Relaxed structures from a DFT study of these cases:
- Cl on Al's site in Al3Sc (Pm-3m)
- interstitial Cl in Al3Sc (Pm-3m)
- Cl on Sc's site in Al3Sc (Pm-3m)

They can include metastable forms and reference structures, such as a clean host or a free molecule. Learned potentials proposed many of the starting structures, and made any amorphous part.

A periodic cell (Al162ClSc54), relaxed in r2SCAN:
217
Lattice="12.2612 0 12.2612 0 12.2612 12.2612 -12.2612 0 12.2612" pbc="T T T"
Al 2.008 0.008 2.044
Al -2.084 2.044 4.151
Al 2.098 1.924 4.303
Al -6.134 0 6.132
Al 6.134 -0.001 6.134
Al -0.013 2.036 6.134
Al 2.051 4.068 6.138
Sc -4.09 0.001 8.175
Sc 8.171 0.001 8.173
Al -2.045 2.042 8.174
Al 2.049 2.034 8.167
Al 6.134 2.044 8.181
Sc -4.085 4.087 8.169
Sc 0.003 4.081 8.168
Sc 4.09 4.086 8.18
Al -2.046 6.129 8.179
Sc -0.004 8.175 8.177
Al -6.127 -0.001 10.215
Al -2.046 0.006 10.217
Al 2.043 -0.001 10.221
Al 6.127 0 10.216
Al -8.133 2.036 10.192
Al -4.085 2.043 10.215
Al 0.003 2.043 10.216
Al 4.086 2.044 10.222
Al 8.156 2.043 10.208
Al -6.12 4.093 10.213
Al -2.036 4.082 10.213
Al 2.045 4.085 10.215
Al 6.126 4.088 10.219
Al -4.069 6.128 10.205
Al 0.004 6.124 10.214
Al 4.085 6.131 10.221
Al -2.043 8.164 10.21
Al 2.043 8.169 10.219
Al -0.006 10.203 10.21
Sc -4.076 8.169 12.249
Sc -4.083 0.002 12.258
Sc -0.001 0.004 12.259
Sc 4.088 0.001 12.261
Al -6.116 2.044 12.257
Al -2.036 2.043 12.26
Al 2.044 2.044 12.262
Al 6.124 2.043 12.264
Sc -4.07 4.083 12.254
Sc 0.004 4.084 12.258
Sc 4.085 4.087 12.261
Sc 8.153 4.091 12.254
Al -2.037 6.124 12.26
Al 2.044 6.126 12.261
Al 6.122 6.134 12.262
Sc -0.002 8.162 12.257
Sc 4.085 8.173 12.261
Al 2.04 10.205 12.27
Al -6.123 0.012 14.305
Al -2.04 0.001 14.305
Al 2.043 0.009 14.305
Al 11.772 1.81 14.305
Al -8.1 2.021 14.305
Al -4.071 2.04 14.305
Al 0.003 2.045 14.305
Al 4.082 2.044 14.305
Al 8.184 2.036 14.305
Cl -10.898 3.114 14.305
Al -6.088 4.051 14.305
Al -2.034 4.084 14.305
Al 2.043 4.085 14.305
Al 6.123 4.086 14.305
Al 10.157 4.094 14.305
Al -4.088 6.128 14.305
Al 0.003 6.123 14.305
Al 4.084 6.128 14.305
Al 8.166 6.14 14.305
Al -7.818 6.217 14.305
Al -2.043 8.166 14.305
Al 2.042 8.16 14.305
Al 6.122 8.178 14.305
Al -4.108 10.198 14.305
Al 0.009 10.189 14.305
Al 4.071 10.215 14.305
Al -2.136 12.088 14.305
Sc 4.088 0.001 16.349
Al -2.036 2.043 16.35
Al 2.044 2.044 16.347
Al 6.124 2.043 16.345
Sc -8.155 4.129 16.344
Sc 4.085 4.087 16.348
Al -2.037 6.124 16.35
Al 2.044 6.126 16.349
Al 6.122 6.134 16.348
Sc 4.085 8.173 16.348
Sc 8.164 8.182 16.349
Al 2.04 10.205 16.339
Sc 4.087 12.257 16.345
Sc -4.083 0.002 16.351
Sc -0.001 0.004 16.35
Al -6.116 2.044 16.353
Sc -4.07 4.083 16.355
Sc 0.004 4.084 16.351
Sc 8.153 4.091 16.356
Al -6.088 6.135 16.4
Al 10.195 6.142 16.373
Sc -8.16 8.186 16.356
Sc -4.076 8.169 16.361
Sc -0.002 8.162 16.353
Al -6.131 10.22 16.358
Al -2.055 10.19 16.371
Sc -4.104 12.25 16.361
Sc -0.029 12.219 16.368
Al -10.229 6.21 16.601
Al -2.046 0.006 18.392
Al 2.043 -0.001 18.388
Al -8.133 2.036 18.417
Al -4.085 2.043 18.395
Al 0.003 2.043 18.394
Al 4.086 2.044 18.387
Al 8.156 2.043 18.401
Al -6.12 4.093 18.397
Al -2.036 4.082 18.396
Al 2.045 4.085 18.395
Al 6.126 4.088 18.391
Al 10.217 4.09 18.388
Al -8.142 6.14 18.418
Al -4.069 6.128 18.405
Al 0.004 6.124 18.395
Al 4.085 6.131 18.389
Al 8.163 6.133 18.394
Al 12.231 6.137 18.409
Al -6.124 8.179 18.402
Al -2.043 8.164 18.4
Al 2.043 8.169 18.39
Al 6.128 8.175 18.389
Al 10.209 8.186 18.396
Al -8.167 10.222 18.393
Al -4.09 10.213 18.401
Al -0.006 10.203 18.4
Al 4.087 10.214 18.392
Al 8.171 10.221 18.392
Al -2.057 12.25 18.404
Al 2.051 12.215 18.427
Al -2.045 2.042 20.436
Al 2.049 2.034 20.443
Al 6.134 2.044 20.429
Sc -4.085 4.087 20.44
Sc 0.003 4.081 20.442
Sc 4.09 4.086 20.429
Al -10.217 6.133 20.431
Al -6.125 6.13 20.446
Al -2.046 6.129 20.431
Al 2.044 6.133 20.439
Al 6.136 6.13 20.425
Sc -8.171 8.178 20.444
Sc -4.087 8.173 20.441
Sc -0.004 8.175 20.433
Sc 4.09 8.178 20.426
Sc 8.174 8.173 20.43
Al -10.218 10.218 20.437
Al -6.128 10.217 20.441
Al -2.048 10.217 20.439
Al 2.043 10.218 20.434
Al 6.133 10.217 20.43
Al 10.213 10.217 20.432
Sc -8.166 12.254 20.42
Sc -0.004 12.259 20.439
Sc 4.096 12.254 20.451
Al 2.044 8.232 22.444
Al -10.211 12.215 22.444
Al -0.013 2.036 22.475
Al -2.044 4.09 22.483
Al 2.051 4.068 22.472
Al -4.099 6.133 22.477
Al -0.031 6.137 22.462
Al 4.119 6.14 22.453
Al -6.133 8.175 22.482
Al -2.052 8.186 22.475
Al 6.137 8.179 22.469
Al -8.174 10.214 22.478
Al -4.09 10.221 22.479
Al -0.01 10.229 22.474
Al 4.094 10.222 22.478
Al 8.172 10.213 22.47
Al 10.205 12.25 22.466
Al 2.098 1.924 24.306
Al 2.032 6.21 24.27
Al -2.084 2.044 24.459
Sc 4.106 4.129 24.527
Al -2.066 6.142 24.498
Al 6.173 6.135 24.471
Sc -4.098 8.182 24.522
Sc -0.019 8.214 24.502
Sc 4.101 8.186 24.514
Al -6.133 10.22 24.528
Al -2.051 10.231 24.515
Al 2.044 10.228 24.529
Al 6.13 10.22 24.513
Al 10.207 10.19 24.5
Sc 8.157 12.25 24.51
Sc 12.233 12.219 24.503
Sc -8.174 12.257 24.526
Sc 0.013 4.105 24.551
Al 2.172 5.194 26.566
Al -0.197 6.238 26.566
Al -2.077 8.227 26.566
Al 2.039 8.171 26.566
Al 6.177 8.245 26.566
Al -4.101 10.228 26.566
Al 0.004 10.233 26.566
Al 4.078 10.226 26.566
Al 6.123 12.26 26.566
Sc 0.013 4.105 28.581
Sc -0.019 8.214 28.63
Al -6.133 10.22 28.604
Al -2.051 10.231 28.617
Al 2.044 10.228 28.603
Al 2.044 8.232 30.688
Al -0.01 10.229 30.658
Sc -0.004 12.259 32.693

A periodic cell (Al162ClSc54), relaxed in r2SCAN:
217
Lattice="12.2612 0 12.2612 0 12.2612 12.2612 -12.2612 0 12.2612" pbc="T T T"
Al -2.118 2.038 4.245
Al 2.052 2.052 4.161
Al 6.136 0.002 6.136
Al 4.083 2.043 6.141
Al 2.043 4.083 6.141
Al 0.002 6.136 6.136
Al 2.048 0.007 6.163
Al 0.007 2.048 6.163
Sc 8.168 0.001 8.168
Al -2.043 2.044 8.178
Al 2.045 2.045 8.188
Al 6.127 2.045 8.174
Sc -4.083 4.094 8.178
Sc -0.001 4.09 8.186
Sc 4.087 4.087 8.179
Al -2.044 6.134 8.18
Al 2.045 6.127 8.174
Sc 0.001 8.168 8.168
Al -8.016 2.038 10.143
Al -2.039 0.002 10.223
Al 2.045 0.003 10.226
Al 6.126 -0.001 10.218
Al -4.083 2.044 10.219
Al 0.003 2.045 10.226
Al 4.087 2.044 10.223
Al 8.155 2.045 10.204
Al -2.04 4.085 10.221
Al 2.044 4.087 10.223
Al 6.124 4.088 10.213
Al -4.081 6.134 10.217
Al -0.001 6.126 10.218
Al 4.088 6.124 10.213
Al -2.051 8.159 10.211
Al 2.045 8.155 10.204
Sc 0.003 0.003 12.264
Sc 4.089 0.002 12.263
Al -6.098 2.048 12.269
Al -2.036 2.045 12.264
Al 2.045 2.045 12.264
Al 6.129 2.044 12.265
Sc -4.076 4.09 12.26
Sc 0.002 4.089 12.263
Sc 4.088 4.088 12.261
Sc 8.156 4.099 12.252
Al -6.125 6.136 12.263
Al -2.043 6.126 12.26
Al 2.044 6.129 12.265
Sc -4.094 8.168 12.262
Sc -0.006 8.167 12.255
Sc 4.099 8.156 12.252
Cl -10.938 1.323 13.585
Al -6.098 0.007 14.309
Al -2.036 0.003 14.306
Al 2.045 0.003 14.306
Al 6.129 0.004 14.305
Al -4.073 2.045 14.306
Al 0.003 2.045 14.306
Al 4.083 2.043 14.305
Al 8.197 2.047 14.309
Al -8.1 2.052 14.313
Al -6.12 4.083 14.304
Al -2.038 4.087 14.305
Al 2.043 4.083 14.305
Al 6.124 4.083 14.306
Al -4.087 6.127 14.306
Al 0.004 6.129 14.305
Al 4.083 6.124 14.306
Al 8.145 6.151 14.305
Al 6.151 8.145 14.305
Al -2.057 8.155 14.306
Al 2.047 8.197 14.309
Al -0.045 10.185 14.316
Al -2.077 12.216 14.316
Al 11.709 2.182 14.443
Al 2.182 11.709 14.443
Sc 0.002 0.002 16.35
Sc 4.088 0 16.349
Al -6.12 2.043 16.344
Al -2.038 2.044 16.349
Al 2.043 2.043 16.345
Al 6.124 2.044 16.344
Sc -8.182 4.079 16.341
Sc -4.083 4.087 16.348
Sc 0 4.088 16.349
Sc 4.086 4.086 16.348
Al -6.135 6.126 16.342
Al -2.048 6.124 16.349
Al 2.044 6.124 16.344
Sc -4.094 8.167 16.348
Al -6.137 10.213 16.349
Sc 8.158 4.1 16.361
Sc 12.244 4.103 16.364
Al 6.129 6.129 16.351
Al 10.21 6.151 16.367
Sc -0.009 8.156 16.36
Sc 4.1 8.158 16.361
Sc 8.178 8.178 16.355
Al -2.057 10.204 16.364
Al 6.151 10.21 16.367
Sc -0.021 12.24 16.405
Sc 4.103 12.244 16.364
Sc -4.105 12.252 16.36
Al 2.038 10.143 16.506
Al -2.043 -0.001 18.387
Al 2.044 0.004 18.39
Al -4.087 2.045 18.388
Al 0.004 2.044 18.39
Al 4.083 2.044 18.386
Al 8.145 2.044 18.412
Al -6.135 4.081 18.387
Al -2.048 4.088 18.385
Al 2.044 4.083 18.386
Al 6.129 4.09 18.391
Al 10.21 4.105 18.412
Al -8.18 6.126 18.387
Al -4.093 6.128 18.389
Al -0.006 6.129 18.39
Al 4.09 6.129 18.391
Al 8.173 6.136 18.397
Al 2.044 8.145 18.412
Al -6.134 8.168 18.389
Al -2.051 8.167 18.397
Al 6.136 8.173 18.397
Al 10.217 8.18 18.395
Al -8.173 10.213 18.385
Al -4.094 10.21 18.397
Al -0.023 10.21 18.416
Al 4.105 10.21 18.412
Al 8.18 10.217 18.395
Al -2.051 12.239 18.416
Al -6.132 12.255 18.39
Al -2.057 2.045 20.417
Al 6.151 2.044 20.406
Sc -4.094 4.087 20.428
Sc -0.009 4.099 20.417
Sc 4.1 4.1 20.419
Al -6.134 6.128 20.429
Al -2.051 6.135 20.428
Al 6.136 6.136 20.435
Al 2.044 6.151 20.406
Sc -8.174 8.167 20.428
Sc -4.092 8.17 20.431
Sc -0.006 8.176 20.438
Sc 4.094 8.178 20.44
Sc 8.172 8.172 20.433
Al -6.126 10.21 20.428
Al 2.044 10.219 20.439
Al 6.134 10.217 20.441
Al 10.211 10.211 20.42
Sc -8.163 12.252 20.417
Sc -4.085 12.256 20.438
Sc -0.002 12.259 20.448
Sc 4.09 12.26 20.447
Al 2.047 2.047 20.458
Al -2.049 10.212 20.45
Al -0.045 2.055 22.446
Al 2.038 4.245 22.404
Al 12.246 10.182 22.444
Al -10.207 12.216 22.446
Al 10.182 12.246 22.444
Al -2.057 4.103 22.465
Al 6.151 4.105 22.472
Al -4.094 6.135 22.471
Al -0.023 6.155 22.472
Al 4.105 6.151 22.472
Al -6.126 8.167 22.471
Al -2.049 8.189 22.474
Al 2.044 8.178 22.48
Al 6.134 8.18 22.478
Al -8.158 10.204 22.465
Al -4.072 10.212 22.474
Al 0.002 10.223 22.484
Al 4.085 10.221 22.482
Al 8.159 10.211 22.472
Al -6.107 12.239 22.472
Al 2.182 2.182 23.97
Sc 12.177 12.177 24.438
Al -2.077 2.055 24.477
Sc -0.021 4.143 24.501
Sc 4.103 4.103 24.505
Al -6.132 6.129 24.516
Al -2.051 6.155 24.5
Al 2.048 6.163 24.53
Sc -4.085 8.176 24.517
Sc -0.002 8.187 24.521
Sc 4.09 8.186 24.521
Al -10.207 10.185 24.477
Al -6.107 10.21 24.5
Al -2.039 10.223 24.525
Al 2.045 10.226 24.526
Al 6.126 10.218 24.521
Al 10.182 10.182 24.507
Sc -8.118 12.24 24.501
Sc -4.074 12.259 24.521
Sc 8.167 12.255 24.516
Al -2.118 4.245 26.561
Al 2.052 4.161 26.574
Al 4.083 6.141 26.565
Al 0.007 6.163 26.571
Al -2.043 8.178 26.567
Al 2.045 8.188 26.567
Al 6.127 8.174 26.567
Al -8.016 10.143 26.561
Al -4.083 10.219 26.567
Al 0.003 10.226 26.567
Al 4.087 10.223 26.566
Al 8.155 10.204 26.568
Al 2.043 6.141 28.605
Sc -0.001 8.186 28.613
Sc 4.087 8.179 28.609
Al -2.04 10.221 28.607
Al 2.044 10.223 28.61
Sc -4.076 12.26 28.613
Al 2.045 8.174 30.649
Al -0.001 10.218 30.648
Al 2.045 10.204 32.678
Sc -0.006 12.255 32.689

A periodic cell (Al162ClSc53), relaxed in r2SCAN:
216
Lattice="12.2612 0 12.2612 0 12.2612 12.2612 -12.2612 0 12.2612" pbc="T T T"
Cl 0 0 0
Al -2.019 0 2.019
Al 2.019 0 2.019
Al 0 2.019 2.019
Sc -4.103 0 4.103
Sc 0 0 4.116
Sc 4.103 0 4.103
Al -2.036 2.036 4.083
Al 2.036 2.036 4.083
Sc 0 4.103 4.103
Al -6.131 0 6.131
Al -2.048 0 6.13
Al 2.048 0 6.13
Al 6.131 0 6.131
Al -4.084 2.046 6.132
Al 0 2.048 6.13
Al 4.084 2.046 6.132
Al -2.046 4.084 6.132
Al 2.046 4.084 6.132
Al 0 6.131 6.131
Sc -8.158 0 8.158
Sc -4.087 0 8.174
Sc 0 0 8.169
Sc 4.087 0 8.174
Sc 8.158 0 8.158
Al -6.129 2.046 8.177
Al -2.045 2.045 8.176
Al 2.045 2.045 8.176
Al 6.129 2.046 8.177
Sc 0 4.087 8.174
Al -2.046 6.129 8.177
Al 2.046 6.129 8.177
Sc 0 8.158 8.158
Al -10.242 0 10.242
Al -6.131 0 10.213
Al -2.044 0 10.218
Al 2.044 0 10.218
Al 6.131 0 10.213
Al 10.242 0 10.242
Al -8.178 2.036 10.225
Al -4.085 2.045 10.217
Al 0 2.044 10.218
Al 4.085 2.045 10.217
Al 8.178 2.036 10.225
Al -6.129 4.084 10.215
Al -2.045 4.085 10.217
Al 2.045 4.085 10.217
Al 6.129 4.084 10.215
Al -4.084 6.129 10.215
Al 0 6.131 10.213
Al 4.084 6.129 10.215
Al -2.036 8.178 10.225
Al 2.036 8.178 10.225
Al 0 10.242 10.242
Sc -8.145 0 12.261
Sc -4.092 0 12.261
Sc 0 0 12.261
Sc 4.092 0 12.261
Sc 8.145 0 12.261
Al -10.242 2.019 12.261
Al -6.131 2.048 12.261
Al -2.044 2.044 12.261
Al 2.044 2.044 12.261
Al 6.131 2.048 12.261
Al 10.242 2.019 12.261
Sc -8.158 4.103 12.261
Sc -4.087 4.087 12.261
Sc 0 4.092 12.261
Sc 4.087 4.087 12.261
Sc 8.158 4.103 12.261
Al -6.131 6.131 12.261
Al -2.048 6.131 12.261
Al 2.048 6.131 12.261
Al 6.131 6.131 12.261
Sc 0 8.145 12.261
Sc -4.103 8.158 12.261
Sc 4.103 8.158 12.261
Al -2.019 10.242 12.261
Al 2.019 10.242 12.261
Al -6.131 0 14.309
Al -2.044 0 14.305
Al 2.044 0 14.305
Al 6.131 0 14.309
Al -8.178 2.036 14.297
Al -4.085 2.045 14.306
Al 0 2.044 14.305
Al 4.085 2.045 14.306
Al 8.178 2.036 14.297
Al -6.129 4.084 14.307
Al -2.045 4.085 14.306
Al 2.045 4.085 14.306
Al 6.129 4.084 14.307
Al -8.177 6.132 14.307
Al -4.084 6.129 14.307
Al 0 6.131 14.309
Al 4.084 6.129 14.307
Al 8.177 6.132 14.307
Al -6.132 8.177 14.307
Al -2.036 8.178 14.297
Al 2.036 8.178 14.297
Al 6.132 8.177 14.307
Al 0 10.242 14.28
Sc -4.087 0 16.348
Sc 4.087 0 16.348
Al -6.129 2.046 16.346
Al -2.045 2.045 16.347
Al 2.045 2.045 16.347
Al 6.129 2.046 16.346
Sc -8.179 4.082 16.343
Sc -4.088 4.088 16.349
Sc 0 4.087 16.348
Sc 4.088 4.088 16.349
Sc 8.179 4.082 16.343
Al -10.215 6.132 16.346
Al -6.131 6.131 16.346
Al -2.046 6.129 16.346
Al 2.046 6.129 16.346
Al 6.131 6.131 16.346
Al 10.215 6.132 16.346
Sc -8.173 8.173 16.349
Sc -4.082 8.179 16.343
Sc 4.082 8.179 16.343
Sc 8.173 8.173 16.349
Al -6.132 10.215 16.346
Al -2.036 10.225 16.344
Al 2.036 10.225 16.344
Al 6.132 10.215 16.346
Sc 0 0 16.353
Sc 0 8.158 16.364
Al -2.048 0 18.392
Al 2.048 0 18.392
Al -4.084 2.046 18.39
Al 0 2.048 18.392
Al 4.084 2.046 18.39
Al -6.131 4.085 18.392
Al -2.046 4.084 18.39
Al 2.046 4.084 18.39
Al 6.131 4.085 18.392
Al -8.176 6.131 18.392
Al -4.085 6.131 18.392
Al 0 6.131 18.392
Al 4.085 6.131 18.392
Al 8.176 6.131 18.392
Al -10.215 8.177 18.39
Al -6.131 8.176 18.392
Al -2.046 8.177 18.393
Al 2.046 8.177 18.393
Al 6.131 8.176 18.392
Al 10.215 8.177 18.39
Al -8.177 10.215 18.39
Al -4.084 10.215 18.393
Al 0 10.213 18.391
Al 4.084 10.215 18.393
Al 8.177 10.215 18.39
Sc 0 0 20.406
Al -2.036 2.036 20.439
Al 2.036 2.036 20.439
Sc -8.173 4.088 20.434
Sc -4.082 4.082 20.441
Sc 0 4.103 20.42
Sc 4.082 4.082 20.441
Sc 8.173 4.088 20.434
Al -6.131 6.131 20.438
Al -2.046 6.132 20.438
Al 2.046 6.132 20.438
Al 6.131 6.131 20.438
Sc -8.179 8.179 20.441
Sc -4.088 8.173 20.434
Sc 0 8.174 20.435
Sc 4.088 8.173 20.434
Sc 8.179 8.179 20.441
Al -6.129 10.215 20.438
Al -2.045 10.217 20.437
Al 2.045 10.217 20.437
Al 6.129 10.215 20.438
Al 0 2.019 22.503
Al -2.036 4.083 22.487
Al 2.036 4.083 22.487
Al -4.084 6.132 22.477
Al 0 6.13 22.474
Al 4.084 6.132 22.477
Al -6.129 8.177 22.477
Al -2.045 8.176 22.478
Al 2.045 8.176 22.478
Al 6.129 8.177 22.477
Al -8.178 10.225 22.487
Al -4.085 10.217 22.478
Al 0 10.218 22.479
Al 4.085 10.217 22.478
Al 8.178 10.225 22.487
Sc 0 4.116 24.522
Al -2.048 6.13 24.522
Al 2.048 6.13 24.522
Sc -4.087 8.174 24.522
Sc 0 8.169 24.522
Sc 4.087 8.174 24.522
Al -6.131 10.213 24.522
Al -2.044 10.218 24.522
Al 2.044 10.218 24.522
Al 6.131 10.213 24.522
Al -2.036 4.083 26.558
Al 2.036 4.083 26.558
Al 0 6.13 26.571
Al -2.045 8.176 26.567
Al 2.045 8.176 26.567
Al -8.178 10.225 26.558
Al -4.085 10.217 26.567
Al 0 10.218 26.566
Al 4.085 10.217 26.567
Al 8.178 10.225 26.558
Sc 0 8.174 28.609
Al -2.045 10.217 28.608
Al 2.045 10.217 28.608
Al 0 10.213 30.654
Al -2.036 10.225 32.7
Al 2.036 10.225 32.7

A periodic cell (Al161ClSc54), relaxed in r2SCAN:
216
Lattice="12.2612 0 12.2612 0 12.2612 12.2612 -12.2612 0 12.2612" pbc="T T T"
Sc 0.003 0.042 4.046
Al 2.163 2.044 4.214
Al 6.137 -0.001 6.134
Al -0.004 2.044 6.101
Al -0.001 6.125 6.125
Sc -4.088 0 8.176
Sc 0 0.004 8.162
Sc 8.174 0 8.173
Al -6.127 2.044 8.17
Al -2.046 2.044 8.165
Al 2.047 2.044 8.161
Al 6.134 2.044 8.179
Sc -4.088 4.087 8.176
Sc 0 4.083 8.162
Sc 4.091 4.091 8.183
Al -2.041 6.13 8.17
Al 2.042 6.132 8.172
Sc -0.001 8.174 8.174
Al -6.125 -0.001 10.214
Al -2.042 0.001 10.215
Al 2.039 0 10.217
Al -8.144 2.044 10.193
Al -4.081 2.044 10.217
Al -0.001 2.044 10.21
Al 4.079 2.044 10.22
Al 8.171 2.044 10.217
Al -6.125 4.088 10.214
Al -2.042 4.086 10.215
Al 2.039 4.087 10.217
Al 6.127 4.089 10.219
Al -4.082 6.132 10.217
Al -0.001 6.132 10.216
Al 4.084 6.131 10.217
Al -2.041 8.179 10.219
Al 2.042 8.176 10.216
Al -0.001 10.223 10.223
Al 10.143 2.044 12.227
Sc -12.258 0.042 12.303
Al -6.12 2.044 12.268
Al -2.042 2.044 12.26
Al 2.037 2.044 12.262
Al 6.109 2.044 12.265
Sc -8.159 4.093 12.255
Sc -4.083 4.089 12.259
Sc -0.002 4.088 12.26
Sc 4.077 4.09 12.258
Sc 8.147 4.089 12.259
Al -6.125 6.134 12.26
Al -2.042 6.133 12.262
Al 2.039 6.132 12.261
Al 6.127 6.13 12.259
Sc -4.088 8.173 12.261
Sc 0 8.186 12.265
Sc 4.091 8.165 12.257
Al -6.12 0.007 14.305
Al 2.037 0.001 14.305
Al 6.109 0.004 14.305
Cl -11.897 2.044 14.305
Al -8.183 2.044 14.305
Al -4.078 2.044 14.305
Al -0.003 2.044 14.305
Al 4.071 2.044 14.305
Al 8.139 2.044 14.305
Al -6.12 4.081 14.305
Al -2.042 4.088 14.305
Al 2.037 4.086 14.305
Al 6.109 4.083 14.305
Al 10.143 4.121 14.305
Al -4.081 6.131 14.305
Al -0.001 6.138 14.305
Al 4.079 6.128 14.305
Al 8.171 6.131 14.305
Al -8.144 6.155 14.305
Al -6.127 8.179 14.305
Al -2.046 8.183 14.305
Al 2.047 8.188 14.305
Al 6.134 8.17 14.305
Al -0.004 10.248 14.305
Al 2.163 12.135 14.305
Al -6.12 2.044 16.342
Al -2.042 2.044 16.35
Al 2.037 2.044 16.348
Al 6.109 2.044 16.345
Sc -12.258 4.046 16.307
Sc -0.002 4.088 16.35
Al -6.125 6.134 16.35
Al -2.042 6.133 16.348
Al 2.039 6.132 16.348
Sc -4.088 8.173 16.348
Sc 0 8.186 16.344
Sc 8.174 8.176 16.348
Al 6.137 10.214 16.35
Al 10.143 2.044 16.382
Sc -8.159 4.093 16.354
Sc -4.083 4.089 16.35
Sc 4.077 4.09 16.351
Sc 8.147 4.089 16.35
Al -10.213 6.137 16.366
Al 6.127 6.13 16.35
Al 10.214 6.123 16.355
Sc -8.17 8.183 16.353
Sc 4.091 8.165 16.353
Al -2.047 10.226 16.355
Al 2.049 10.211 16.366
Al -2.042 0.001 18.394
Al 2.039 0 18.393
Al -8.144 2.044 18.417
Al -4.081 2.044 18.393
Al -0.001 2.044 18.399
Al 4.079 2.044 18.39
Al 8.171 2.044 18.393
Al -10.213 4.105 18.398
Al -6.125 4.088 18.396
Al -2.042 4.086 18.394
Al 2.039 4.087 18.393
Al 6.127 4.089 18.391
Al 10.214 4.094 18.384
Al -8.171 6.135 18.396
Al -4.082 6.132 18.393
Al -0.001 6.132 18.393
Al 4.084 6.131 18.393
Al 8.173 6.13 18.391
Al -10.219 8.172 18.393
Al -6.128 8.175 18.394
Al -2.041 8.179 18.391
Al 2.042 8.176 18.393
Al 6.133 8.173 18.394
Al 10.22 8.17 18.391
Al -8.177 10.217 18.393
Al -4.088 10.218 18.391
Al -0.001 10.223 18.387
Al 4.091 10.213 18.396
Al 2.049 12.244 18.398
Al -2.047 12.255 18.384
Sc 0 0.004 20.447
Al -2.046 2.044 20.444
Al 2.047 2.044 20.449
Sc -4.088 4.087 20.434
Sc 0 4.083 20.447
Sc 4.091 4.091 20.427
Al -6.128 6.133 20.437
Al -2.041 6.13 20.44
Al 2.042 6.132 20.437
Al 6.133 6.133 20.434
Sc -8.174 8.174 20.435
Sc -4.083 8.174 20.435
Sc -0.001 8.174 20.435
Sc 4.088 8.174 20.435
Sc 8.179 8.174 20.435
Al -10.219 10.216 20.437
Al -6.128 10.216 20.434
Al -2.041 10.219 20.431
Al 2.042 10.216 20.434
Al 6.133 10.216 20.437
Al 10.22 10.219 20.44
Sc -8.17 12.257 20.427
Sc 4.091 12.257 20.444
Al -0.004 2.044 22.509
Al -2.047 4.094 22.487
Al 2.049 4.105 22.472
Al -4.088 6.13 22.479
Al -0.001 6.125 22.484
Al 4.091 6.135 22.474
Al -6.128 8.173 22.477
Al -2.041 8.17 22.48
Al 2.042 8.172 22.478
Al 6.133 8.175 22.477
Al -8.171 10.213 22.474
Al -4.082 10.217 22.478
Al -0.001 10.216 22.478
Al 4.084 10.217 22.478
Al 8.173 10.218 22.479
Al -10.213 12.244 22.472
Al 6.127 12.259 22.48
Al 10.214 12.255 22.487
Al 2.163 2.044 24.396
Al -2.047 6.123 24.516
Al 2.049 6.137 24.505
Sc -4.088 8.176 24.522
Sc 0 8.162 24.527
Sc 4.091 8.183 24.518
Al -10.213 10.211 24.505
Al -6.125 10.214 24.521
Al -2.042 10.215 24.523
Al 2.039 10.217 24.523
Al 6.127 10.219 24.521
Al 10.214 10.226 24.516
Sc -8.159 12.255 24.516
Sc -4.083 12.259 24.521
Sc -0.002 12.26 24.521
Sc 4.077 12.258 24.52
Sc 8.147 12.259 24.521
Sc 0.003 4.046 24.564
Al 2.163 4.214 26.566
Al -0.004 6.101 26.566
Al -2.046 8.165 26.566
Al 2.047 8.161 26.566
Al -8.144 10.193 26.566
Al -4.081 10.217 26.566
Al -0.001 10.21 26.566
Al 4.079 10.22 26.566
Al 8.171 10.217 26.566
Al 10.143 12.227 26.566
Al -2.042 12.26 26.566
Sc 0 8.162 28.605
Al -2.042 10.215 28.609
Al 2.039 10.217 28.609
Al 6.127 10.219 28.611
Sc -8.159 12.255 28.616
Sc -4.083 12.259 28.611
Sc -0.002 12.26 28.611
Sc 4.077 12.258 28.612
Sc 8.147 12.259 28.611
Al -4.082 10.217 30.654
Al -0.001 10.216 30.654
Al 6.127 12.259 30.652
